Relaxed structures from a DFT study of these cases:
- bulk wurtzite AlN; stress-free
- bulk fcc Ag; stress-free
- a shorted capacitor of wurtzite AlN (0001) between Ag(110) electrodes; 8 cation planes thick, fcc Ag strained to fit the film, abrupt single-domain model

They can include metastable forms, forms that only their symmetry keeps from distorting, and reference structures, such as a clean host or a free molecule. Many lattices were held, and may come from another functional. Learned potentials proposed many of the starting structures, and made any amorphous part.

A periodic stack of film and electrode (24 Ag, 40 Al and 40 N atoms), relaxed in r2SCAN+rVV10 with its third lattice vector free:
104
Lattice="0 5.3705 0 -7.7517 2.6853 0 0.3768 2.1307 29.5756" pbc="T T T"
N -4.406 2.599 1.725
N -1.299 2.6 1.734
N -5.946 5.282 1.715
N -2.851 5.289 1.714
N -7.499 7.976 1.722
Al -1.301 0.81 2.285
Al -5.953 3.496 2.289
Al -2.852 3.498 2.28
Al -7.498 6.183 2.278
Al -4.4 6.18 2.284
N -1.301 0.809 4.194
N -5.951 3.497 4.195
N -2.851 3.497 4.191
N -7.499 6.182 4.189
N -4.4 6.181 4.192
Al -4.4 2.601 4.756
Al -1.299 2.601 4.752
Al -5.951 5.287 4.758
Al -2.851 5.286 4.758
Al -7.502 7.971 4.756
N -4.401 2.601 6.665
N -1.3 2.602 6.663
N -5.952 5.287 6.666
N -2.851 5.287 6.666
N -7.502 7.971 6.665
Al -5.952 3.496 7.229
Al -2.851 3.496 7.229
Al -7.503 6.181 7.23
Al -4.402 6.182 7.23
Al -1.3 6.182 7.229
N -5.952 3.498 9.137
N -2.851 3.498 9.138
N -7.503 6.182 9.139
N -4.402 6.183 9.139
N -1.301 6.183 9.138
Al -4.402 2.603 9.702
Al -1.302 2.603 9.704
Al -5.952 5.287 9.704
Al -2.851 5.288 9.702
Al -7.502 7.973 9.702
N -4.402 2.604 11.61
N -1.302 2.605 11.614
N -5.951 5.289 11.613
N -2.85 5.29 11.612
N -7.502 7.975 11.61
Al -5.952 3.498 12.177
Al -2.854 3.5 12.177
Al -7.502 6.186 12.176
Al -4.401 6.186 12.177
Al -1.299 6.184 12.178
N -5.952 3.498 14.086
N -2.856 3.501 14.088
N -7.5 6.186 14.085
N -4.399 6.187 14.088
N -1.297 6.184 14.09
Al -1.302 2.608 14.644
Al -5.949 5.288 14.649
Al -2.849 5.291 14.652
Al -7.498 7.973 14.659
Al -4.406 7.975 14.66
N -1.304 2.61 16.553
N -5.946 5.286 16.558
N -2.844 5.287 16.571
N -7.495 7.963 16.578
N -4.406 7.976 16.582
Al -5.957 3.503 17.199
Al -2.853 3.497 17.16
Al -7.499 6.162 17.168
Al -4.396 6.18 17.182
Al -1.288 6.195 17.157
Ag -2.531 5.834 19.546
Ag 0.075 6.759 19.503
Ag -5.12 4.979 19.562
Ag -4.693 7.694 19.621
Ag -2.09 3.167 19.733
Ag -7.284 6.803 19.764
Ag -3.6 4.293 21.889
Ag -1.02 5.2 21.912
Ag -6.183 8.769 21.87
Ag -3.197 7.014 22.124
Ag -0.608 2.539 22.163
Ag -5.776 6.117 22.152
Ag -2.113 3.686 24.269
Ag -7.279 7.24 24.26
Ag -4.705 8.137 24.258
Ag -6.826 4.59 24.512
Ag -4.247 5.481 24.459
Ag -1.666 6.409 24.496
Ag -0.635 3.022 26.632
Ag -5.755 6.528 26.604
Ag -3.223 7.599 26.608
Ag -2.705 4.973 26.758
Ag -0.081 5.738 26.758
Ag -5.291 3.928 26.883
N -5.574 5.621 28.812
N -4.027 8.316 28.817
N -0.921 2.946 28.85
N -2.473 5.623 28.876
N -7.123 8.316 28.877
Al -7.126 4.743 29.379
Al -4.023 4.74 29.393
Al -0.924 4.726 29.399
Al -5.57 7.408 29.376
Al -2.466 7.418 29.37
